Relaxed structures: amorphous Hf31Nb27Y22Zr20 oxide

A learned potential made each cell by melting and quenching, and DFT then relaxed it at 0 K.

A cell of the glass, with its volume free (Hf10Nb9O67Y7Zr7), relaxed in r2SCAN+rVV10:
100
Lattice="10.7397 0 0 0 10.7397 0 0 0 10.7397" pbc="T T T"
Zr 10.01 3.93 0.008
O 3.271 1.408 0.147
Nb 5.307 1.474 0.11
Hf 3.298 7.082 0.204
O 7.415 9.743 0.277
O 4.923 3.361 0.444
O 4.811 8.365 0.594
O 2.611 9.58 0.825
O 0.319 10.645 0.766
O 0.841 7.805 0.855
Nb 6.91 7.962 1.014
O 0.839 3.634 1.142
Y 8.899 0.572 1.154
O 6.858 1.793 1.258
O 8.602 7.343 1.449
O 6.12 6.205 1.502
Y 6.955 4.108 1.597
O 2.599 5.753 1.57
Y 2.919 3.429 1.696
O 4.899 0.491 1.799
O 9.067 3.852 1.764
Nb 0.991 9.233 2.067
Zr 4.294 9.419 2.245
O 9.857 9.357 2.649
O 1.544 1.749 2.836
O 6.289 8.545 2.751
O 0.009 5.716 2.957
O 9.494 1.341 3.052
O 3.677 7.551 3.108
Y 10.56 3.3 3.191
O 4.689 4.647 3.235
Nb 1.873 6.168 3.297
O 2.518 9.929 3.344
Hf 9.326 7.101 3.408
Hf 5.658 6.334 3.477
Y 5.951 1.329 3.599
O 0.967 7.925 3.564
O 1.979 4.314 3.721
O 7.674 6.028 3.66
O 3.948 2.154 3.878
O 7.238 3.124 3.932
O 4.893 9.994 4.319
Nb 2.368 1.141 4.35
Y 9.551 10.523 4.543
O 7.428 0.207 4.692
O 8.482 8.459 4.889
O 0.866 0.085 5.105
O 2.738 6.428 5.135
O 5.377 7.568 5.13
Zr 3.398 8.598 5.123
O 9.726 3.784 5.305
Y 3.573 4.038 5.324
O 10.103 6.485 5.379
Zr 6.575 9.306 5.366
O 1.934 2.406 5.647
O 5.891 5.065 5.593
Nb 7.037 3.477 5.722
O 5.707 2.211 5.915
O 3.157 10.627 6.079
O 1.742 8.508 6.375
Nb 10.272 4.914 6.607
O 10.16 9.56 6.684
O 1.475 4.726 6.782
Hf 9.261 7.806 6.768
Hf 5.519 6.564 6.996
Nb 1.287 10.319 7.004
O 8.069 2.726 7.096
O 4.005 7.922 7.142
O 7.106 8.025 7.143
O 5.958 10.296 7.059
O 0.247 1.221 7.345
O 3.738 2.867 7.348
O 8.639 5.712 7.331
Hf 2.267 6.687 7.287
O 3.887 5.393 7.393
Hf 4.642 0.997 7.634
O 0.225 6.864 7.694
Zr 1.701 2.818 7.987
O 2.654 0.666 8.336
O 10.384 3.7 8.283
O 6.29 5.209 8.29
Zr 9.296 1.753 8.354
O 8.334 0.039 8.527
O 9.02 8.076 8.883
Zr 6.952 9.487 8.899
O 5.55 2.312 8.992
Hf 4.524 4.155 9.026
O 0.994 9.64 8.985
Hf 7.961 6.029 9.231
O 2.145 7.151 9.298
O 2.573 3.817 9.453
O 5.283 10.723 9.493
Hf 0.133 7.642 9.625
O 0.816 1.798 9.738
O 6.705 7.529 9.805
O 9.994 5.89 10.044
O 4.396 5.837 10.097
Nb 1.794 0.325 10.238
O 9.106 2.08 10.304
O 7.827 4.491 10.382

A cell of the glass, with its volume free (Hf10Nb9O65Y7Zr6), relaxed in r2SCAN+rVV10:
97
Lattice="10.6302 0 0 0 10.6302 0 0 0 10.6302" pbc="T T T"
Nb 3.311 4.681 0.18
O 7.275 0.259 0.473
O 5.158 4.759 0.533
Zr 8.835 1.567 0.635
O 0.106 0.234 0.781
Y 9.288 4.697 0.991
O 8.84 8.691 1.018
O 6.05 8.872 1.098
O 7.568 3.196 1.184
O 1.745 3.857 1.153
O 3.006 6.215 1.325
O 10.479 6.557 1.312
Y 5.284 6.861 1.27
O 4.651 0.313 1.44
O 1.612 8.616 1.564
O 7.651 6.123 1.746
O 2.249 1.443 1.947
O 10.167 2.894 2.191
Nb 1.142 10.312 2.307
Hf 6.745 10.328 2.413
Hf 1.487 6.715 2.614
O 8.312 1.044 2.694
O 4.907 2.781 2.66
Zr 8.806 7.468 2.717
Nb 4.027 1.274 3.105
Nb 1.308 3.119 3.067
Y 6.525 4.358 3.086
O 5.072 5.91 3.149
O 10.518 9.296 3.379
O 1.979 4.862 3.498
O 0.36 1.144 3.598
O 8.701 4.289 3.595
O 7.531 8.909 3.607
O 2.644 10.183 3.694
O 5.463 0.324 3.847
O 10.37 6.606 3.835
Nb 9.084 2.346 3.955
O 2.547 7.47 4.096
O 2.787 2.383 4.258
O 7.837 6.499 4.406
O 7.283 2.679 4.742
O 0.073 3.448 4.665
Y 3.783 5.725 4.865
O 5.026 8.054 5
Hf 0.102 10.369 5.114
Hf 9.442 5.413 5.185
Zr 3.271 8.93 5.304
O 9.137 1.017 5.358
O 5.645 4.575 5.385
Hf 6.933 7.994 5.513
O 3.759 0.31 6.049
O 1.311 0.884 6.161
O 1.312 8.937 6.22
O 9.387 9.373 6.346
Hf 2.824 2.264 6.368
O 2.704 4.284 6.387
O 0.465 6.081 6.425
Nb 6.498 3.37 6.461
O 6.821 9.772 6.5
O 8.513 4.18 6.749
O 8.689 6.842 6.667
O 4.84 2.374 6.807
O 3.269 6.831 6.833
O 7.054 1.515 7.201
O 6.143 6.981 7.151
Nb 8.55 0.31 7.288
Hf 5.35 0.252 7.363
Hf 10.367 7.844 7.393
O 3.736 9.209 7.637
Nb 1.842 5.519 7.683
O 9.952 1.438 7.754
Zr 1.976 10.327 7.851
O 2.346 1.658 8.243
O 6.391 4.279 8.223
Hf 7.637 6.053 8.321
O 0.925 4.079 8.444
Zr 4.573 7.436 8.411
Zr 9.548 3.286 8.512
O 0.391 9.473 8.629
O 0.999 6.95 8.784
O 5.785 9.305 8.946
O 8.393 10.167 8.922
O 8.94 7.667 9.048
O 3.36 5.616 9.113
O 5.049 0.933 9.273
O 8.039 2.266 9.465
O 8.862 4.971 9.494
O 6.442 6.937 9.738
O 2.668 10.434 10.027
Y 6.014 2.893 10.086
Hf 7.494 8.821 10.123
O 3.663 2.919 10.278
O 3.984 8.144 10.282
Y 1.7 1.923 10.382
O 10.292 2.779 10.352
Nb 4.474 10.027 10.385
Y 0.141 8.318 10.503

A cell of the glass, with its volume free (Hf10Nb9O67Y7Zr7), relaxed in r2SCAN+rVV10:
100
Lattice="10.9883 0 0 0 10.9883 0 0 0 10.9883" pbc="T T T"
Hf 8.435 3.178 0.041
Nb 3.255 4.601 0.109
Y 1.142 2.041 0.37
Hf 1.562 7.989 0.377
O 10.753 6.832 0.493
O 7.805 9.657 0.51
O 3.226 2.873 0.728
O 10.889 9.37 0.75
O 1.177 4.246 0.868
O 7.633 1.756 0.998
O 7.732 6.765 1.016
O 3.69 8.165 0.999
O 4.527 5.436 1.141
Zr 5.595 7.183 1.219
Zr 9.294 8.264 1.179
O 9.239 4.598 1.411
O 10.707 1.242 1.705
Nb 0.038 5.348 1.808
Nb 3.539 9.946 1.859
Y 7.123 0.078 2.099
O 4.839 0.28 2.112
O 2.242 0.394 2.237
O 1.65 6.475 2.171
O 5.766 8.855 2.336
O 1.683 8.922 2.363
Hf 0.236 10.561 2.428
O 9.696 6.99 2.843
O 9.172 9.717 2.773
Hf 8.178 5.618 2.976
O 6.327 6.29 3.149
O 10.897 4.711 3.601
Y 3.68 1.605 3.661
O 5.518 2.82 3.706
O 8.126 3.626 3.698
Nb 2.299 7.458 3.676
O 4.01 6.779 3.763
O 3.629 9.282 3.802
O 2.967 3.636 4.049
O 7.711 0.534 4.22
Zr 5.542 8.237 4.329
O 10.796 10.624 4.395
Y 4.86 4.771 4.562
O 7.4 8.862 4.664
O 10.926 2.563 4.826
Nb 8.897 10.056 4.807
O 1.607 6.092 4.853
O 2.202 0.433 4.992
O 8.76 5.681 4.966
Nb 9.424 3.785 5.058
O 1.436 8.46 5.106
Zr 6.6 2.106 5.225
Hf 1.526 4.061 5.315
O 4.925 0.821 5.482
Y 10.533 6.891 5.536
O 5.664 6.658 5.75
Zr 2.737 9.79 5.871
Hf 0.408 0.924 5.992
O 4.755 9.098 6.079
O 9.39 0.337 6.199
O 5.854 3.735 6.229
O 8.433 2.882 6.325
O 9.555 8.799 6.256
O 1.847 2.366 6.543
O 10.738 4.654 6.457
O 2.846 4.672 6.811
O 6.961 0.961 7.031
O 0.985 10.199 7.136
Zr 5.26 0.027 7.422
Nb 5.542 7.406 7.449
O 0.076 7.131 7.603
O 10.557 1.96 7.675
O 6.477 9.012 7.83
Hf 8.73 1.143 7.936
O 3.335 10.359 7.874
O 3.836 7.357 8.01
O 4.639 1.947 8.089
Hf 2.91 2.957 8.101
O 6.581 5.996 8.264
Y 1.983 6.304 8.333
Hf 10.34 8.905 8.274
Y 6.118 3.672 8.45
Zr 10.531 3.798 8.546
O 8.617 10.277 8.686
O 1.424 4.157 9.044
O 7.953 2.583 9.085
Nb 1.845 10.511 9.182
O 2.092 1.428 9.337
O 9.267 5.125 9.259
O 0.013 10.667 9.339
O 4.073 4.294 9.39
O 1.282 8.471 9.354
O 5.963 10.838 9.561
O 8.939 7.997 9.654
Nb 7.165 9.496 9.716
Hf 7.79 6.237 9.914
O 6.178 7.79 10.246
O 10.308 2.775 10.313
O 2.341 6.283 10.505
O 6.944 4.514 10.551
O 2.515 10.117 10.979

A cell of the glass, with its volume free (Hf11Nb8O66Y8Zr6), relaxed in r2SCAN+rVV10:
99
Lattice="11.0345 0 0 0 11.0345 0 0 0 11.0345" pbc="T T T"
O 9.225 0.428 0.075
O 6.554 4.491 0.227
O 5.501 7.568 0.288
Hf 1.718 0.42 0.527
O 4.692 2.115 0.616
O 5.715 10.231 0.64
O 8.819 4.017 1.022
O 7.859 6.564 1.034
O 0.418 10.127 1.364
O 7.087 1.218 1.63
Y 9.537 2.013 1.606
O 3.364 8.873 1.596
O 9.125 8.946 1.657
O 0.641 1.772 1.786
Y 6.956 8.556 1.882
Hf 5.028 0.7 2.044
O 2.934 0.759 2.187
Nb 7.867 5.105 2.327
O 6.149 4.721 2.867
O 9.168 0.346 3.105
Zr 10.4 9.671 3.096
O 3.469 6.516 3.18
O 6.439 10.333 3.25
O 8.339 3.094 3.418
O 7.119 6.946 3.44
O 1.068 8.452 3.356
Nb 3.036 8.313 3.49
Hf 1.603 1.598 3.567
Zr 7.526 1.192 3.824
O 5.386 1.642 3.784
O 9.118 5.504 3.832
O 5.051 8.199 4.014
Hf 5.226 6.099 4.06
O 3.681 10.236 4.149
O 2.698 3.205 4.189
O 0.369 0.08 4.283
O 9.527 8.41 4.424
O 0.179 2.981 4.46
O 1.48 5.88 4.719
Zr 9.393 3.837 5.114
Hf 5.628 10.005 5.1
Zr 8.166 7.074 5.254
Nb 1.516 4.253 5.417
O 4.869 4.606 5.416
O 2.486 8.333 5.375
Y 0.438 7.674 5.494
O 7.103 0.325 5.621
Y 4.322 2.447 5.581
O 2.046 1.155 5.683
O 9.138 1.869 5.676
O 6.192 6.621 5.888
Hf 2.725 10.281 6.027
Hf 10.865 0.684 6.21
O 8.151 5.109 6.268
O 7.024 8.83 6.328
O 4.545 0.364 6.392
O 10.805 4.723 6.363
O 6.428 2.807 6.545
O 4.457 8.954 6.501
O 0.635 9.811 6.682
O 9.501 7.489 6.784
O 2.584 4.169 6.939
Hf 6.249 4.787 6.928
Hf 7.782 1.427 7.275
O 9.357 0.025 7.423
Nb 5.563 7.904 7.532
O 0.399 1.984 7.626
O 1.145 7.111 7.719
O 4.719 6.246 7.883
O 2.722 10.226 8.045
Y 8.504 9.148 8.081
Y 10.216 6.023 8.194
O 8.723 3.021 8.258
O 7.168 7.314 8.532
Y 4.53 0.222 8.637
O 6.857 0.168 8.63
Y 2.704 5.714 8.632
Zr 1.232 9.011 8.658
O 4.581 2.406 8.771
O 6.455 4.524 8.943
O 5.078 9.002 9.072
O 0.769 4.641 9.151
Nb 0.499 2.8 9.276
O 10.313 8.327 9.326
O 8.733 5.493 9.747
O 2.675 7.919 9.888
Nb 8.258 3.654 10.019
O 0.641 10.456 9.973
O 1.817 2.003 10.243
O 7.018 2.215 10.192
Nb 5.063 3.366 10.302
O 3.83 4.723 10.253
Zr 6.811 6.294 10.325
O 8.024 9.398 10.287
O 10.05 2.736 10.407
O 3.405 10.642 10.617
Hf 7.267 0.233 10.76
Nb 4.048 8.82 10.882
Hf 9.988 9.601 10.968

A cell of the glass, with its volume free (Hf10Nb9O67Y7Zr7), relaxed in r2SCAN+rVV10:
100
Lattice="11.0815 0 0 0 11.0815 0 0 0 11.0815" pbc="T T T"
O 3.167 6.734 0.053
O 10.046 8.081 0.117
O 1.79 1.698 0.208
O 6.427 2.945 0.253
Nb 4.8 3.719 0.455
O 1.616 9.506 0.576
Hf 5.394 7.048 0.667
Nb 10.745 9.639 0.742
O 8.732 10.165 0.775
O 8.466 4.575 0.999
O 0.131 5.914 0.963
Hf 9.171 6.405 1.049
O 7.326 7.379 0.985
Nb 1.9 6.044 1.322
O 10.859 2.643 1.54
O 4.823 5.244 1.648
O 4.16 2.536 1.946
Y 8.373 2.646 1.997
O 2.332 4.389 2.01
O 6.975 0.808 2.179
Zr 1.711 2.207 2.204
O 4.772 7.975 2.375
Y 3.015 9.456 2.396
O 10.358 9.609 2.55
Nb 8.368 10.427 2.593
O 1.559 0.356 2.799
O 2.062 7.204 2.772
O 7.048 9.273 3.042
O 4.389 11.002 3.018
O 9.126 6.565 3.113
O 9.326 0.918 3.188
Nb 5.446 1.36 3.22
O 6.442 3.309 3.299
Y 4.419 4.489 3.603
O 8.958 3.204 4.117
O 6.179 5.895 4.127
Zr 6.054 7.904 4.108
O 1.535 2.862 4.213
O 2.231 9.254 4.4
Y 0.137 10.502 4.455
O 4.244 2.452 4.575
O 10.946 8.217 4.56
O 6.38 0.919 4.842
O 8.772 10.288 4.798
Hf 7.382 4.33 4.886
Nb 9.555 6.925 4.917
Hf 1.646 7.283 4.861
O 0.309 5.797 4.953
Hf 8.536 1.233 5.199
O 3.243 5.772 5.164
Y 10.807 3.726 5.29
O 7.881 7.894 5.316
O 4.751 8.735 5.284
O 10.447 1.46 5.718
Hf 2.6 2.023 5.742
O 8.978 5.247 5.709
O 1.698 0.254 5.948
O 5.564 4.249 5.989
O 7.502 2.735 6.169
Zr 3.316 9.807 6.175
O 4.114 0.583 6.282
Zr 5.566 2.067 6.524
O 10.662 10.047 6.641
O 1.886 8.085 6.738
Nb 4.07 5.214 6.792
Hf 8.548 9.36 6.792
O 1.107 2.933 6.913
O 9.935 7.594 6.853
O 8.336 0.345 7.118
O 3.724 3.127 7.183
Hf 0.272 0.709 7.479
O 4.862 6.589 7.59
Nb 0.135 8.495 8.037
O 6.967 9.11 7.993
O 2.627 5.315 8.085
O 3.852 9.398 8.076
O 5.918 1.085 8.221
O 1.957 1.348 8.659
O 7.574 3.266 8.749
O 1.09 10.132 8.664
O 10.121 1.557 8.798
Zr 2.114 3.409 8.76
O 9.561 9.185 8.77
Zr 7.993 1.323 8.97
Y 3.25 7.434 8.954
Zr 5.442 10.294 9.106
O 1.028 7.457 9.223
O 0.451 3.646 9.878
O 7.203 10.828 9.988
O 3.612 3.493 10.144
O 8.519 6.245 10.058
Y 7.903 8.582 10.078
Hf 2.113 0.001 10.215
Hf 7.552 4.529 10.226
O 5.418 8.36 10.226
O 5.728 5.323 10.451
O 4.015 10.844 10.469
Nb 10.783 2.148 10.738
O 10.97 0.165 10.805
O 8.901 2.152 10.902

A cell of the glass, with its volume free (Hf10Nb9O65Y7Zr6), relaxed in r2SCAN+rVV10:
97
Lattice="10.6501 0 0 0 10.6501 0 0 0 10.6501" pbc="T T T"
Nb 8.28 5.619 0.026
Nb 4.883 3.495 0.052
O 6.367 6.307 0.244
Zr 5.6 10.377 0.446
O 1.612 4.136 0.478
Nb 1.941 2.365 0.55
O 9.852 10.575 0.705
O 3.939 9.087 0.846
O 4.124 5.096 0.895
Nb 7.649 2.482 0.992
O 8.959 4.028 1.085
O 8.735 6.756 1.325
Zr 4.711 7.122 1.265
Y 8.568 8.914 1.283
O 7.335 0.563 1.489
O 0.272 2.134 1.512
O 3.565 2.737 1.533
O 6.127 3.376 1.621
O 2.086 0.457 1.689
O 2.675 6.891 1.94
O 0.385 8.739 2.048
O 0.314 5.607 2.214
O 6.173 8.575 2.258
Hf 0.051 0.243 2.509
O 5.044 0.336 2.492
Hf 10.33 3.722 2.738
O 8.252 2.433 2.899
Y 3.221 4.77 2.89
Nb 0.968 7.17 2.854
Nb 3.325 10.632 3.046
O 5.027 6.36 3.232
O 8.959 10.02 3.24
Zr 7.266 0.596 3.682
O 1.57 3.597 3.794
O 10.385 1.84 3.889
O 3.596 8.94 3.853
Nb 5.598 8.349 4.104
O 1.235 10.428 4.18
O 3.368 1.35 4.326
O 10.18 7.523 4.315
O 9.801 4.707 4.419
O 2 6.433 4.453
O 6.11 2.03 4.666
O 7.092 7.302 4.712
O 4.457 4.239 4.794
Hf 1.37 1.736 5.053
O 7.417 4.86 5.068
O 5.942 9.908 5.089
Nb 5.734 5.637 5.186
O 8.375 0.72 5.311
Y 8.676 2.898 5.332
Hf 8.942 6.411 5.352
O 4.664 7.386 5.532
Nb 4.663 2.44 5.753
Y 10.045 9.783 5.784
Y 1.283 4.727 5.917
Zr 2.57 7.693 6.071
O 2.716 2.943 6.209
O 0.049 2.92 6.296
O 1.192 0.68 6.779
O 8.817 8.045 6.791
O 0.771 8.279 6.801
O 3.982 0.954 6.934
O 10.093 5.687 6.922
O 5.781 5.591 6.999
O 5.602 2.886 7.239
O 2.58 6.125 7.151
Hf 5.048 9.928 7.306
O 8.269 3.193 7.435
O 3.347 8.879 7.545
O 9.305 10.487 7.809
O 6.779 0.155 7.909
O 6.052 8.225 7.853
Hf 2.283 1.913 7.977
O 1.62 3.929 8.195
Zr 10.403 7.23 8.339
Hf 7.878 9.027 8.381
Zr 7.091 2.096 8.512
Y 10.108 3.613 8.502
Hf 5.851 6.42 8.827
O 7.89 6.721 8.965
O 4.685 4.608 9.185
O 4.573 10.214 9.298
O 1.489 7.406 9.414
O 1.619 10.342 9.441
Hf 10.328 0.183 9.481
O 0.74 1.984 9.465
Y 2.552 5.462 9.46
O 9.971 5.516 9.646
O 9.585 8.694 9.553
Hf 2.948 8.914 9.589
O 3.383 2.332 9.737
O 8.688 1.844 9.844
O 4.167 7.157 9.759
O 7.049 3.885 10.003
O 5.938 1.708 10.346
O 7.043 9.256 10.31
